Relaxed surfaces of TeBiSn2 (R-3m)

Miller indices refer to the conventional cell with roughly a = 4.5 Å, c = 21.9 Å. A slab's termination, or an adsorbate's site, needn't be the most stable one. Unless it was free, the lattice is the bulk crystal's, which may come from another functional.

A (10-14) slab (5 Bi, 10 Sn and 5 Te atoms), relaxed in r2SCAN+rVV10:
20
Lattice="4.4092 0 0 0 8.9405 0 0 0 27.0572" pbc="T T F"
Bi 2.205 6.882 6.807
Te 2.205 2.413 7.14
Sn 0 0.006 7.43
Sn 0 4.529 7.36
Sn 2.205 6.848 9.88
Sn 2.205 2.302 10.314
Te 0 4.558 10.289
Bi 0 0.055 10.408
Sn 0 0.021 13.52
Bi 2.205 2.296 13.529
Sn 0 4.571 13.537
Te 2.205 6.766 13.529
Bi 0 4.536 16.649
Sn 2.205 2.289 16.743
Te 0 0.033 16.768
Sn 2.205 6.684 17.177
Sn 0 4.585 19.627
Sn 0 0.063 19.697
Te 2.205 2.179 19.917
Bi 2.205 6.65 20.251

A (1 1 -2 12) slab (8 Bi, 16 Sn and 8 Te atoms), relaxed in r2SCAN+rVV10 with the first 16 atoms held:
32
Lattice="7.637 0 0 2.5457 11.4794 0 0 0 24.3963" pbc="T T F"
Sn 7.637 0.118 10.053
Te 6.364 3.011 10.081
Sn 5.091 5.905 10.109
Bi 3.819 8.751 10.081
Te 2.546 1.318 11.492
Sn 1.273 4.211 11.521
Bi 7.637 7.058 11.492
Sn 6.364 9.904 11.464
Sn 5.091 2.518 12.932
Bi 3.819 5.364 12.904
Sn 2.546 8.21 12.876
Te 8.91 11.104 12.904
Sn 1.273 0.824 14.343
Bi 7.637 3.67 14.315
Sn 6.364 6.517 14.287
Te 5.091 9.41 14.315
Bi 0.918 0.568 7.201
Te 6.267 6.341 7.341
Sn 7.621 3.643 7.531
Sn 5.12 9.399 7.501
Te 2.489 4.674 8.639
Sn 3.344 1.599 8.67
Sn 8.712 7.488 8.739
Bi 7.649 10.515 8.663
Bi 3.806 1.907 15.733
Sn 2.743 4.933 15.657
Sn 8.112 10.822 15.726
Te 8.967 7.747 15.757
Sn 6.335 3.022 16.895
Sn 3.834 8.779 16.865
Te 5.188 6.081 17.055
Bi 0.355 0.374 17.195

A (01-12) slab (4 Bi, 8 Sn and 4 Te atoms), relaxed in r2SCAN+rVV10 with the first 6 atoms held:
16
Lattice="4.4092 0 0 0 7.7776 0 0 0 28.8687" pbc="T T F"
Bi 0 0.139 12.63
Te 2.205 4.028 12.63
Sn 2.205 1.424 14.422
Sn 0 5.382 14.446
Te 0 2.778 16.238
Bi 2.205 6.667 16.238
Sn 0 0.242 7.4
Bi 2.205 1.902 8.676
Te 0 5.643 9.116
Sn 2.205 7.183 10.448
Sn 0 2.696 10.936
Sn 2.205 4.111 17.933
Sn 0 7.401 18.42
Te 2.205 1.164 19.753
Bi 0 4.905 20.193
Sn 2.205 6.565 21.468

A (01-12) slab (6 Bi, 12 Sn and 6 Te atoms), relaxed in r2SCAN+rVV10 with the first 6 atoms held:
24
Lattice="4.4092 0 0 0 7.7776 0 0 0 36.085" pbc="T T F"
Te 0 2.778 16.238
Bi 2.205 6.667 16.238
Sn 0 0.174 18.031
Sn 2.205 4.132 18.055
Te 2.205 1.528 19.847
Bi 0 5.417 19.847
Sn 0 0.154 7.468
Bi 2.205 1.81 8.73
Te 0 5.489 9.097
Sn 2.205 7.021 10.483
Sn 0 2.699 10.901
Bi 0 0.186 12.686
Te 2.205 4.065 12.67
Sn 2.205 1.472 14.351
Sn 0 5.373 14.447
Sn 2.205 6.711 21.638
Sn 0 2.835 21.734
Te 0 0.242 23.415
Bi 2.205 4.121 23.399
Sn 2.205 1.608 25.184
Sn 0 5.064 25.602
Te 2.205 6.595 26.988
Bi 0 2.497 27.355
Sn 2.205 4.153 28.617

A (21-34) slab (8 Bi, 16 Sn and 8 Te atoms), relaxed in r2SCAN+rVV10 with the first 16 atoms held:
32
Lattice="7.7776 0 0 2.4997 11.3948 0 0 0 24.2519" pbc="T T F"
Bi 3.889 1.706 10.032
Sn 2.604 4.547 10.022
Te 9.027 7.404 10.032
Sn 7.673 10.26 10.041
Te 0 0 11.428
Sn 6.423 2.856 11.437
Bi 5.139 5.697 11.428
Sn 3.854 8.538 11.419
Sn 2.604 1.135 12.815
Te 1.25 3.991 12.824
Sn 7.673 6.848 12.833
Bi 6.388 9.689 12.824
Bi 5.139 2.285 14.22
Sn 3.854 5.126 14.211
Te 2.5 7.982 14.22
Sn 8.923 10.839 14.23
Bi 3.435 4.943 7.136
Sn 5.243 2.258 7.447
Te 8.901 10.776 7.357
Sn 2.599 7.929 7.521
Sn 5.827 6.073 8.549
Te 7.672 3.396 8.618
Sn 1.087 0.511 8.742
Bi 5.112 9.11 8.654
Sn 7.941 3.48 15.51
Te 1.355 0.596 15.634
Bi 6.415 6.276 15.598
Sn 5.7 9.313 15.703
Sn 8.928 7.457 16.731
Sn 3.785 1.733 16.805
Te 2.626 4.61 16.895
Bi 8.092 10.443 17.116

A (1 1 -2 18) slab (10 Bi, 20 Sn and 10 Te atoms), relaxed in r2SCAN+rVV10 with the first 14 atoms held:
40
Lattice="7.637 0 0 2.5457 15.1322 0 0 0 25.103" pbc="T T F"
Bi 2.546 5.069 10.945
Te 3.819 12.635 10.945
Sn 8.91 7.871 11.449
Sn 7.637 0.34 11.513
Bi 6.364 3.142 12.016
Te 7.637 10.708 12.016
Sn 5.091 5.943 12.519
Sn 6.364 13.545 12.584
Bi 2.546 1.215 13.087
Te 3.819 8.781 13.087
Sn 1.273 4.016 13.59
Sn 2.546 11.618 13.654
Te 7.637 6.853 14.158
Bi 8.91 14.42 14.158
Sn 7.632 8.291 7.48
Bi 6.275 10.955 7.487
Te 5.068 3.269 7.837
Sn 3.89 5.914 8.421
Sn 5.067 13.738 8.563
Te 1.269 1.329 8.846
Bi 2.551 8.971 8.834
Sn 8.603 11.509 9.344
Sn 7.484 4.042 9.41
Bi 6.358 6.984 9.85
Te 7.562 14.54 9.867
Sn 5.236 9.914 10.094
Sn 3.768 2.234 10.242
Sn 5.141 2.122 14.861
Sn 6.219 9.575 15.009
Te 3.894 4.948 15.236
Bi 5.098 12.505 15.252
Sn 1.426 0.314 15.693
Sn 2.853 7.979 15.759
Te 7.641 3.027 16.257
Bi 8.904 10.517 16.269
Sn 6.389 5.75 16.54
Sn 7.566 13.574 16.682
Te 3.842 1.087 17.266
Bi 5.18 8.533 17.616
Sn 3.823 11.197 17.623

A (31-42) slab (10 Bi, 20 Sn and 10 Te atoms), relaxed in r2SCAN+rVV10 with the first 14 atoms held:
40
Lattice="7.7776 0 0 2.7783 15.0912 0 0 0 24.9951" pbc="T T F"
Bi 2.639 4.739 10.916
Te 4.028 12.285 10.916
Sn 5.174 3.002 11.447
Sn 6.632 10.571 11.44
Te 7.778 1.288 11.97
Bi 9.167 8.834 11.97
Sn 3.924 7.097 12.501
Sn 5.382 14.666 12.494
Te 6.528 5.383 13.025
Bi 7.917 12.929 13.025
Sn 1.354 3.669 13.548
Sn 2.674 11.192 13.555
Bi 3.889 1.932 14.079
Te 5.278 9.478 14.079
Sn 5.306 1.766 7.322
Bi 1.626 7.609 7.469
Te 10.326 15.055 7.772
Sn 3.896 5.941 8.522
Sn 5.404 13.23 8.489
Bi 7.798 11.309 8.73
Te 6.548 4.01 8.773
Sn 2.658 9.649 9.378
Sn 1.096 2.174 9.453
Bi 3.839 0.605 9.716
Te 5.329 8.109 9.948
Sn 8.169 6.672 9.968
Sn 9.031 13.691 10.056
Sn 8.052 8.072 14.939
Sn 6.137 0 15.027
Te 3.978 13.653 15.048
Bi 2.689 6.066 15.28
Sn 5.432 4.498 15.542
Sn 6.648 12.113 15.617
Te 7.758 2.662 16.222
Bi 9.285 10.453 16.266
Sn 2.632 0.73 16.473
Sn 3.902 8.532 16.506
Te 6.758 6.708 17.223
Bi 7.68 14.154 17.526
Sn 1.222 4.905 17.673

A (11-29) slab (7 Bi, 14 Sn and 7 Te atoms), relaxed in r2SCAN+rVV10 with the first 10 atoms held:
28
Lattice="7.637 0 0 -1.2728 9.887 0 0 0 25.5459" pbc="T T F"
Sn 0 4.07 10.893
Bi 1.273 1.257 11.327
Sn 1.273 8.33 11.761
Te 2.546 5.463 12.146
Sn 3.819 2.595 12.531
Bi 3.819 9.669 12.966
Sn 5.091 6.856 13.4
Te 6.364 3.988 13.785
Sn 0 1.12 14.17
Bi 0 8.194 14.604
Te -1.125 9.857 7.326
Sn 0.042 7.219 7.888
Bi 1.056 4.106 8.025
Sn 2.424 1.409 8.567
Te 2.565 8.361 8.851
Sn 3.417 5.412 9.348
Bi 5.128 2.807 9.747
Sn 5.169 9.857 9.959
Te 6.374 6.968 10.497
Sn 1.12 5.332 15.369
Te 2.517 2.498 15.486
Sn 2.591 9.508 15.672
Bi 3.846 6.651 16.214
Sn 5.321 3.928 16.545
Te 6.382 1.022 17.119
Sn 6.312 8.018 17.308
Sn 1.21 2.284 18.116
Bi -0.013 5.069 18.112

A (1 1 -2 15) slab (18 Bi, 36 Sn and 18 Te atoms), relaxed in r2SCAN+rVV10 with the first 26 atoms held:
72
Lattice="13.3094 0 0 1.4607 15.204 0 0 0 25.4666" pbc="T T F"
Te 8.197 4.327 10.899
Te 8.927 11.929 10.899
Sn 11.179 5.319 11.235
Sn 11.91 12.921 11.235
Bi 0.812 6.315 11.51
Bi 1.542 13.917 11.51
Sn 3.754 7.312 11.786
Sn 4.484 14.914 11.786
Te 6.006 0.702 12.122
Te 6.736 8.304 12.122
Sn 8.988 1.694 12.458
Sn 9.719 9.296 12.458
Bi 11.93 2.69 12.733
Bi 12.66 10.292 12.733
Sn 1.563 3.686 13.009
Sn 2.293 11.288 13.009
Te 4.545 4.678 13.345
Te 5.275 12.28 13.345
Sn 7.527 5.67 13.681
Sn 8.258 13.272 13.681
Bi 10.469 6.666 13.956
Bi 11.2 14.268 13.956
Sn 12.681 0.06 14.231
Sn 13.411 7.662 14.231
Te 2.354 1.053 14.568
Te 3.084 8.655 14.568
Te 0.111 0.069 7.316
Bi 6.121 2.074 7.599
Bi 6.741 9.602 7.576
Sn 2.896 0.865 7.666
Sn 3.942 8.568 7.807
Sn 9.724 10.582 8.444
Sn 8.944 2.903 8.476
Te 11.755 3.984 8.498
Te 12.587 11.61 8.555
Sn 2.19 12.821 8.81
Sn 1.479 4.96 8.958
Bi 4.47 5.916 9.116
Bi 5.272 13.595 9.141
Sn 7.286 7.263 9.432
Sn 8.066 14.899 9.426
Te 9.717 0.361 9.631
Te 10.353 7.974 9.673
Sn 12.592 1.435 9.903
Sn 13.31 9.09 9.993
Bi 2.307 2.358 10.238
Sn 6 10.78 10.216
Sn 5.333 3.155 10.257
Bi 3.014 9.904 10.325
Bi 8.998 10.68 15.142
Sn 5.218 2.224 15.209
Bi 8.244 3.022 15.228
Sn 6.012 9.804 15.25
Sn 12.011 11.493 15.474
Sn 11.268 3.945 15.564
Te 0.834 5.019 15.836
Te 1.658 12.61 15.794
Sn 3.946 5.685 16.041
Sn 4.726 13.321 16.035
Bi 6.739 6.989 16.325
Bi 7.541 14.668 16.351
Sn 9.071 0.42 16.508
Sn 9.821 7.763 16.657
Te 12.734 8.974 16.912
Te 12.105 1.396 16.969
Sn 1.606 2.477 16.991
Sn 2.288 10.002 17.022
Sn 8.069 12.016 17.659
Sn 7.655 4.515 17.8
Bi 4.43 3.306 17.868
Bi 5.27 10.982 17.891
Te 10.439 5.311 18.15

A (0001) slab (4 Bi, 8 Sn and 4 Te atoms), relaxed in r2SCAN+rVV10 with the first 6 atoms held:
16
Lattice="4.4092 0 0 0 7.637 0 0 0 29.1584" pbc="T T F"
Te 0 0 12.705
Te 2.205 3.819 12.705
Sn 0 2.546 14.579
Sn 2.205 6.364 14.579
Bi 2.205 1.273 16.38
Bi 0 5.091 16.38
Sn 0 7.536 7.535
Bi 2.205 5.897 8.854
Bi 0 2.434 9.133
Sn 2.205 0.848 10.43
Sn 0 5.052 11.023
Sn 2.205 3.767 18.035
Sn 0 7.634 18.298
Te 2.205 6.527 20.042
Te 0 2.587 20.196
Sn 2.205 1.28 21.684

A (0001) slab (6 Bi, 12 Sn and 6 Te atoms), relaxed in r2SCAN+rVV10 with the first 6 atoms held:
24
Lattice="4.4092 0 0 0 7.637 0 0 0 36.5076" pbc="T T F"
Bi 2.205 1.273 16.38
Bi 0 5.091 16.38
Sn 0 0 18.18
Sn 2.205 3.819 18.18
Te 0 2.546 20.054
Te 2.205 6.364 20.054
Sn 0 7.632 7.594
Bi 0 2.662 8.937
Bi 2.205 6.026 8.908
Sn 2.205 1.111 10.338
Sn 0 5.078 11.033
Te 2.205 3.815 12.75
Te 0 7.625 12.689
Sn 2.205 6.374 14.467
Sn 0 2.547 14.626
Sn 0 5.085 21.867
Sn 2.205 1.26 21.996
Bi 2.205 3.846 23.711
Bi 0 7.605 23.71
Sn 0 2.52 25.358
Sn 2.205 6.324 25.715
Te 0 5.159 27.445
Te 2.205 1.229 27.513
Sn 0 7.59 29.039

A (1 2 -3 14) slab (10 Bi, 20 Sn and 10 Te atoms), relaxed in r2SCAN+rVV10 with the first 14 atoms held:
40
Lattice="9.9686 0 0 0 11.6657 0 0 0 25.0506" pbc="T T F"
Te 6.286 0 10.929
Bi 1.301 5.833 10.929
Sn 3.279 10.832 11.437
Sn 8.317 5 11.486
Te 5.31 4.166 11.993
Bi 0.326 9.999 11.993
Sn 2.304 3.333 12.501
Sn 7.342 9.166 12.55
Bi 9.32 2.5 13.057
Te 4.335 8.333 13.057
Sn 6.367 1.667 13.614
Sn 1.329 7.499 13.565
Te 3.36 0.833 14.121
Bi 8.344 6.666 14.121
Sn 2.181 11.547 7.353
Bi 4.414 4.944 7.548
Te 9.331 10.916 7.773
Sn 1.631 4.267 8.409
Sn 6.21 10.017 8.51
Te 8.151 3.29 8.915
Bi 3.294 9.172 8.856
Sn 5.319 2.789 9.429
Sn 0.209 8.511 9.393
Bi 2.312 1.659 9.784
Te 7.196 7.622 9.858
Sn 4.232 6.443 10.056
Sn 9.274 0.911 10.267
Sn 0.371 11.588 14.784
Sn 5.414 6.056 14.994
Te 2.45 4.877 15.193
Bi 7.334 10.84 15.267
Sn 4.327 9.71 15.622
Sn 9.437 3.988 15.658
Te 1.494 9.209 16.136
Bi 6.352 3.327 16.194
Sn 3.436 2.482 16.54
Sn 8.014 8.232 16.641
Te 0.315 1.583 17.278
Bi 5.231 7.555 17.502
Sn 7.465 0.952 17.698

A (1 1 -2 15) slab (9 Bi, 18 Sn and 9 Te atoms), relaxed in r2SCAN+rVV10 with the first 14 atoms held:
36
Lattice="7.637 0 0 -1.2728 13.2484 0 0 0 25.1303" pbc="T T F"
Te 5.091 0.816 10.563
Sn 3.819 3.69 10.899
Bi 2.546 6.523 11.174
Sn 1.273 9.356 11.449
Te 0 12.23 11.786
Sn 0 1.856 12.122
Bi 6.364 4.689 12.397
Sn 5.091 7.522 12.672
Te 3.819 10.396 13.009
Sn 3.819 0.022 13.345
Bi 2.546 2.855 13.62
Sn 1.273 5.688 13.895
Te 0 8.562 14.231
Sn 6.364 11.436 14.568
Bi 6.241 12.094 7.221
Sn -0.031 9.428 7.373
Sn 6.35 1.751 8.098
Te 5.029 4.44 8.211
Sn 3.819 7.344 8.625
Bi 2.51 10.219 8.759
Sn 0.911 12.87 9.031
Te 1.236 2.637 9.292
Sn -0.153 5.408 9.728
Bi 6.344 8.382 9.895
Sn 5.206 11.295 9.906
Bi 6.378 1.017 14.792
Sn 5.185 3.872 15.381
Te 3.841 6.743 15.498
Sn 3.015 9.776 15.75
Bi 1.231 12.337 16.046
Sn 1.522 2.138 16.327
Te 0.076 4.945 16.647
Sn 6.338 7.696 16.663
Sn 5.023 0.137 17.284
Bi 5.451 10.594 17.37
Te 4.011 2.818 17.876

A (10-17) slab (14 Bi, 28 Sn and 14 Te atoms), relaxed in r2SCAN+rVV10:
56
Lattice="4.4092 0 0 0 23.0994 0 0 0 31.4683" pbc="T T F"
Bi 0 6.45 6.931
Sn 2.205 4.76 7.944
Sn 0 16.3 8.065
Te 2.205 14.326 8.308
Te 0 2.269 8.362
Bi 2.205 9.685 9.146
Sn 2.205 0.326 9.271
Sn 0 11.823 9.304
Bi 0 21.073 9.338
Sn 0 7.47 9.733
Sn 2.205 19.21 10.431
Te 2.205 5.458 10.807
Te 0 16.903 10.929
Sn 0 3.211 11.205
Sn 2.205 14.725 11.375
Sn 2.205 10.413 12.072
Bi 2.205 1.159 12.161
Bi 0 12.667 12.199
Sn 0 22.032 12.276
Te 0 8.459 13.153
Te 2.205 19.962 13.26
Sn 2.205 6.413 14.072
Sn 0 17.888 14.275
Bi 0 4.177 14.374
Bi 2.205 15.714 14.449
Sn 2.205 2.086 15.138
Sn 0 13.666 15.46
Te 0 0 15.734
Te 2.205 11.55 15.734
Sn 0 9.433 16.008
Sn 2.205 21.013 16.33
Bi 2.205 7.386 17.019
Bi 0 18.923 17.094
Sn 0 5.212 17.194
Sn 2.205 16.687 17.396
Te 2.205 3.138 18.209
Te 0 14.641 18.315
Sn 0 1.068 19.192
Bi 0 10.433 19.27
Bi 2.205 21.94 19.307
Sn 2.205 12.686 19.396
Sn 2.205 8.374 20.093
Sn 0 19.888 20.263
Te 0 6.196 20.539
Te 2.205 17.641 20.662
Sn 2.205 3.89 21.038
Sn 0 15.629 21.735
Bi 0 2.027 22.131
Sn 0 11.276 22.164
Sn 2.205 22.773 22.197
Bi 2.205 13.414 22.322
Te 0 20.831 23.106
Te 2.205 8.774 23.16
Sn 0 6.799 23.404
Sn 2.205 18.339 23.525
Bi 0 16.65 24.537

A (10-17) slab (20 Bi, 40 Sn and 20 Te atoms), relaxed in r2SCAN+rVV10:
80
Lattice="4.4092 0 0 0 23.0994 0 0 0 38.7575" pbc="T T F"
Bi 0 6.241 6.92
Sn 2.205 4.531 7.909
Sn 0 16.084 7.953
Te 0 2.043 8.279
Te 2.205 14.117 8.253
Bi 2.205 9.452 9.121
Bi 0 20.9 9.146
Sn 0 11.594 9.22
Sn 2.205 0.144 9.261
Sn 0 7.241 9.728
Sn 2.205 19.029 10.32
Te 2.205 5.202 10.773
Te 0 16.758 10.807
Sn 0 2.973 11.137
Sn 2.205 14.571 11.313
Sn 2.205 10.227 12.027
Sn 0 21.846 12.046
Bi 0 12.501 12.103
Bi 2.205 0.95 12.162
Te 0 8.276 13.144
Te 2.205 19.862 13.107
Sn 2.205 6.228 14.069
Sn 0 17.834 14.139
Bi 0 3.982 14.295
Bi 2.205 15.703 14.329
Sn 0 13.575 15.196
Sn 2.205 2.038 15.3
Te 2.205 11.476 15.654
Te 0 22.905 15.71
Sn 0 9.188 16.024
Sn 2.205 20.919 16.657
Bi 2.205 7.201 16.988
Bi 0 18.734 16.991
Sn 0 4.979 17.176
Sn 2.205 16.513 17.326
Te 2.205 2.927 18.17
Te 0 14.458 18.156
Sn 2.205 12.232 18.596
Sn 0 0.768 18.677
Bi 0 10.129 19.243
Bi 2.205 21.807 19.514
Sn 2.205 8.069 20.08
Sn 0 19.705 20.162
Te 0 5.91 20.588
Te 2.205 17.479 20.601
Sn 0 15.423 21.432
Sn 2.205 3.858 21.582
Bi 0 1.637 21.77
Bi 2.205 13.202 21.766
Sn 0 11.018 22.1
Sn 2.205 22.749 22.734
Te 2.205 9.031 23.047
Te 0 20.46 23.104
Sn 0 6.8 23.457
Sn 2.205 18.362 23.561
Bi 0 16.233 24.429
Bi 2.205 4.855 24.463
Sn 2.205 14.102 24.619
Sn 0 2.609 24.689
Te 2.205 0.561 25.614
Te 0 12.075 25.65
Bi 0 7.887 26.595
Sn 2.205 10.09 26.711
Bi 2.205 19.436 26.655
Sn 0 21.71 26.731
Sn 0 17.366 27.445
Sn 2.205 5.865 27.62
Te 0 3.636 27.984
Te 2.205 15.179 27.951
Sn 0 12.907 28.438
Sn 2.205 1.597 29.029
Sn 0 8.693 29.497
Sn 2.205 20.343 29.538
Bi 2.205 11.036 29.612
Bi 0 22.484 29.636
Te 2.205 6.794 30.479
Te 0 17.82 30.505
Sn 0 4.306 30.849
Sn 2.205 15.852 30.805
Bi 2.205 2.596 31.837

A (11-29) slab (14 Bi, 28 Sn and 14 Te atoms), relaxed in r2SCAN+rVV10 with the first 22 atoms held:
56
Lattice="9.9686 0 0 1.9502 15.149 0 0 0 25.9311" pbc="T T F"
Sn 5.012 7.055 10.893
Sn 5.987 14.629 10.893
Bi 2.059 6.152 11.327
Bi 3.034 13.726 11.327
Sn 9.075 5.248 11.761
Sn 10.05 12.823 11.761
Te 6.068 4.352 12.146
Te 7.043 11.927 12.146
Sn 3.061 3.456 12.531
Sn 4.037 11.03 12.531
Bi 10.077 2.553 12.966
Bi 11.052 10.127 12.966
Sn 7.125 1.649 13.4
Sn 8.1 9.224 13.4
Te 4.118 0.753 13.785
Te 5.093 8.328 13.785
Sn 2.086 7.431 14.17
Sn 3.061 15.006 14.17
Bi 9.102 6.528 14.604
Bi 10.077 14.103 14.604
Sn 6.15 5.625 15.038
Sn 7.125 13.2 15.038
Te 11.828 15.085 7.339
Sn 8.041 6.615 7.854
Sn 9.083 14.212 7.895
Bi 5.87 13.645 8.006
Bi 5.064 6.066 8.056
Sn 2.07 4.838 8.635
Sn 3.003 12.599 8.552
Te 9.89 11.569 8.829
Te 8.988 4.005 8.882
Sn 5.931 3.462 9.333
Sn 6.85 11.123 9.313
Bi 3.077 2.198 9.709
Bi 4.091 9.709 9.72
Sn 10.079 1.215 9.984
Sn 11.033 8.871 10.265
Te 8.062 7.964 10.438
Te 7.023 0.381 10.51
Te 4.138 12.299 15.421
Te 3.099 4.716 15.493
Sn 10.097 3.809 15.666
Sn 11.051 11.465 15.947
Bi 7.07 2.971 16.211
Bi 8.084 10.482 16.222
Sn 4.311 1.557 16.618
Sn 5.23 9.218 16.598
Te 2.173 8.675 17.049
Te 1.271 1.111 17.102
Sn 9.091 7.842 17.296
Sn 8.158 0.081 17.379
Bi 6.097 6.614 17.876
Bi 7.242 14.184 17.925
Sn 4.029 13.617 18.036
Sn 3.121 6.065 18.077
Te 11.252 12.744 18.592

A (10-17) slab (7 Bi, 14 Sn and 7 Te atoms), relaxed in r2SCAN+rVV10 with the first 12 atoms held:
28
Lattice="4.4092 0 0 -2.2046 11.5497 0 0 0 30.8325" pbc="T T F"
Te 0 5.891 12.09
Sn 2.205 3.717 12.725
Bi 0 1.589 13.304
Sn 0 11.012 13.884
Te 2.205 8.837 14.519
Sn 0 6.663 15.155
Bi 2.205 4.535 15.734
Sn 0 2.408 16.313
Te 2.205 0.233 16.949
Sn 2.205 9.609 17.585
Bi 0 7.481 18.164
Sn 2.205 5.353 18.743
Te 2.209 11.387 7.274
Sn 0.005 9.497 7.908
Bi 2.204 6.868 8.123
Sn 0.001 5.116 9.232
Te 2.204 2.825 9.645
Sn 0.003 0.732 10.106
Sn 2.211 7.921 10.949
Bi 0.004 10.081 10.876
Te -0.003 3.19 19.516
Sn 2.2 1.175 20.566
Bi 2.196 10.471 20.651
Sn -0.003 8.301 21.066
Te 2.199 6.204 21.915
Sn -0.004 4.124 22.289
Bi 2.198 1.978 23.506
Sn 2.199 11.474 23.491

A (10-17) slab (10 Bi, 20 Sn and 10 Te atoms), relaxed in r2SCAN+rVV10 with the first 11 atoms held:
40
Lattice="4.4092 0 0 -2.2046 11.5497 0 0 0 38.1218" pbc="T T F"
Bi 2.205 4.535 15.734
Sn 0 2.408 16.313
Te 2.205 0.233 16.949
Sn 2.205 9.609 17.585
Bi 0 7.481 18.164
Sn 2.205 5.353 18.743
Te 0 3.179 19.379
Sn 2.205 1.005 20.014
Bi 2.205 10.427 20.594
Sn 0 8.299 21.173
Te 2.205 6.125 21.809
Te 2.198 11.232 7.342
Sn -0.006 9.343 7.989
Bi 2.195 6.701 8.105
Sn -0.008 4.937 9.196
Te 2.196 2.597 9.677
Sn -0.006 0.505 10.17
Sn 2.201 7.686 10.943
Bi -0.005 9.844 10.977
Te -0.006 5.639 12.053
Sn 2.199 3.482 12.613
Bi -0.004 1.439 13.378
Sn -0.003 10.864 13.979
Te 2.202 8.772 14.512
Sn -0.002 6.657 15.246
Sn 0 3.918 22.384
Bi 2.207 1.846 23.082
Sn 2.209 11.239 23.515
Te 0.002 9.126 24.212
Sn 2.206 7.024 24.777
Bi 0.001 4.894 25.495
Sn 2.206 2.765 26.095
Te 0 0.563 26.774
Sn 0 10.081 27.838
Bi 2.201 7.819 27.858
Sn 0.001 5.68 28.383
Te 2.201 3.523 29.208
Sn -0.002 1.448 29.56
Sn 2.201 8.788 30.708
Bi -0.005 10.836 30.785

A (1 1 -2 18) slab (10 Bi, 20 Sn and 10 Te atoms), relaxed in r2SCAN+rVV10 with the first 16 atoms held:
40
Lattice="7.637 0 0 2.5457 15.1322 0 0 0 25.6704" pbc="T T F"
Bi 2.546 5.069 10.945
Te 3.819 12.635 10.945
Sn 8.91 7.871 11.449
Sn 7.637 0.34 11.513
Bi 6.364 3.142 12.016
Te 7.637 10.708 12.016
Sn 5.091 5.943 12.519
Sn 6.364 13.545 12.584
Bi 2.546 1.215 13.087
Te 3.819 8.781 13.087
Sn 1.273 4.016 13.59
Sn 2.546 11.618 13.654
Te 7.637 6.853 14.158
Bi 8.91 14.42 14.158
Sn 5.091 2.089 14.661
Sn 6.364 9.691 14.725
Sn 7.64 8.26 7.403
Bi 6.281 10.928 7.477
Sn 3.74 6.168 8.427
Sn 5.068 13.74 8.535
Bi 2.551 8.902 8.844
Te 1.204 1.307 8.9
Sn 8.592 11.633 9.35
Sn 7.68 4.155 9.535
Bi 6.295 7.003 9.782
Te 7.577 14.507 9.834
Sn 5.235 9.947 10.082
Sn 3.663 2.161 10.483
Te 3.831 4.897 15.199
Bi 5.071 12.489 15.185
Sn 3.002 7.96 15.769
Sn 1.411 0.223 16.002
Te 7.627 3.054 16.227
Bi 8.907 10.431 16.223
Sn 6.304 5.761 16.479
Sn 7.816 13.58 16.82
Te 3.974 1.065 17.245
Bi 5.423 8.582 17.435
Sn 3.712 11.457 17.63
Te 2.699 14.105 18.372

A (20-25) slab (14 Bi, 28 Sn and 14 Te atoms), relaxed in r2SCAN+rVV10 with the first 22 atoms held:
56
Lattice="8.8185 0 0 -2.2046 16.017 0 0 0 26.7245" pbc="T T F"
Te 0 8.767 11.158
Te 4.409 8.767 11.158
Sn 2.205 10.993 11.581
Sn 6.614 10.993 11.581
Bi 0 13.151 12.034
Bi 4.409 13.151 12.034
Sn 2.205 15.309 12.486
Sn 6.614 15.309 12.486
Te 2.205 1.517 12.91
Te 6.614 1.517 12.91
Sn 0 3.743 13.333
Sn 4.409 3.743 13.333
Bi 2.205 5.901 13.786
Bi 6.614 5.901 13.786
Sn 0 8.059 14.238
Sn 4.409 8.059 14.238
Te 2.205 10.284 14.662
Te 6.614 10.284 14.662
Sn 0 12.51 15.085
Sn 4.409 12.51 15.085
Bi 2.205 14.668 15.538
Bi 6.614 14.668 15.538
Sn 0 5.273 7.307
Te 2.108 7.284 7.704
Te 6.723 7.295 7.685
Sn 0.011 9.37 8.289
Sn 4.407 9.577 8.331
Bi 2.212 11.675 8.493
Bi 6.615 11.671 8.474
Sn 4.425 13.73 9.12
Sn -0.011 13.771 9.142
Te -2.204 16.008 9.342
Te 4.417 0 9.356
Sn 2.215 2.051 10.033
Sn 6.605 2.064 10.046
Bi 0.006 4.341 10.185
Bi 4.405 4.323 10.277
Sn 2.231 6.491 10.594
Sn 6.586 6.479 10.563
Te 0.01 3.008 16.395
Sn 2.153 0.751 16.459
Sn 6.669 0.766 16.458
Te 4.399 2.958 16.553
Sn 6.65 5.318 16.671
Sn 2.152 5.369 16.695
Bi 4.401 7.364 17.345
Bi -0.02 7.391 17.374
Sn 2.22 9.591 17.513
Sn 6.585 9.698 17.545
Te -0.069 11.673 18.137
Te 4.426 11.695 18.127
Sn 6.623 13.873 18.391
Sn 2.244 14.437 18.574
Sn 4.413 1.978 19.329
Bi 2.08 0.072 19.406
Bi 6.787 0.11 19.402
